Relaxed crystal structures

Ti3Cr3GeSiSb (P-6), relaxed in r2SCAN:
{"group": "P-6", "cell": {"a": 6.69, "c": 3.647}, "sites": [["Ti", "3k", 0.6075, 0.018, 0.5], ["Cr", "3j", 0.2438, 0.011, 0], ["Sb", "1c", "1/3", "2/3", 0], ["Ge", "1e", "2/3", "1/3", 0], ["Si", "1b", 0, 0, 0.5]]}

Ti3Cr3SnGeSi (P-6), relaxed in r2SCAN:
{"group": "P-6", "cell": {"a": 6.77, "c": 3.551}, "sites": [["Ti", "3k", 0.6123, 0.0193, 0.5], ["Cr", "3j", 0.2462, 0.0121, 0], ["Sn", "1c", "1/3", "2/3", 0], ["Ge", "1e", "2/3", "1/3", 0], ["Si", "1b", 0, 0, 0.5]]}

Ti6Cr6Ge3SiSb2 (P-6), relaxed in r2SCAN:
{"group": "P-6", "cell": {"a": 6.706, "c": 7.346}, "sites": [["Ti", "3j", 0.6051, 0.0174, 0], ["Ti", "3k", 0.6033, 0.0194, 0.5], ["Cr", "6l", 0.2462, 0.0117, 0.2438], ["Sb", "2h", "1/3", "2/3", 0.251], ["Ge", "2i", "2/3", "1/3", 0.2496], ["Si", "1a", 0, 0, 0], ["Ge", "1b", 0, 0, 0.5]]}

Ti6Cr6Ge3SiSb2 (P-6), relaxed in PBEsol:
{"group": "P-6", "cell": {"a": 6.765, "c": 6.637}, "sites": [["Ti", "3j", 0.6284, 0.0234, 0], ["Ti", "3k", 0.623, 0.0247, 0.5], ["Cr", "6l", 0.2555, 0.0109, 0.2431], ["Sb", "2h", "1/3", "2/3", 0.2501], ["Ge", "2i", "2/3", "1/3", 0.2492], ["Si", "1a", 0, 0, 0], ["Ge", "1b", 0, 0, 0.5]]}

Ti6Cr6Ge3SiSb2 (P21/m), relaxed in r2SCAN:
{"group": "P2_1/m", "cell": {"a": 6.561, "b": 3.714, "c": 23.827, "beta": 90.09}, "sites": [["Ti", "2e", 0.0315, 0.25, 0.236], ["Ti", "2e", 0.0302, 0.25, 0.5538], ["Ti", "2e", 0.0623, 0.25, 0.8813], ["Ti", "2e", 0.5386, 0.25, 0.2839], ["Ti", "2e", 0.5384, 0.25, 0.6039], ["Ti", "2e", 0.5569, 0.25, 0.9372], ["Cr", "2e", 0.1335, 0.25, 0.022], ["Cr", "2e", 0.1312, 0.25, 0.3592], ["Cr", "2e", 0.128, 0.25, 0.6782], ["Cr", "2e", 0.6362, 0.25, 0.1578], ["Cr", "2e", 0.6275, 0.25, 0.4832], ["Cr", "2e", 0.6237, 0.25, 0.8022], ["Sb", "2e", 0.7404, 0.25, 0.0483], ["Sb", "2e", 0.2392, 0.25, 0.1301], ["Ge", "2e", 0.751, 0.25, 0.3847], ["Ge", "2e", 0.749, 0.25, 0.7039], ["Ge", "2e", 0.2492, 0.25, 0.7775], ["Si", "2e", 0.2543, 0.25, 0.4566]]}

Ti6Cr6Ge3SiSb2 (P31m), relaxed in r2SCAN:
{"group": "P31m", "cell": {"a": 6.695, "c": 7.371}, "sites": [["Ti", "3c", 0.5971, 0, 0.985], ["Ti", "3c", 0.5943, 0, 0.5165], ["Cr", "3c", 0.2336, 0, 0.2385], ["Cr", "3c", 0.2462, 0, 0.7521], ["Sb", "2b", "1/3", "2/3", 0.2512], ["Ge", "2b", "1/3", "2/3", 0.7504], ["Si", "1a", 0, 0, 0.9905], ["Ge", "1a", 0, 0, 0.5004]]}
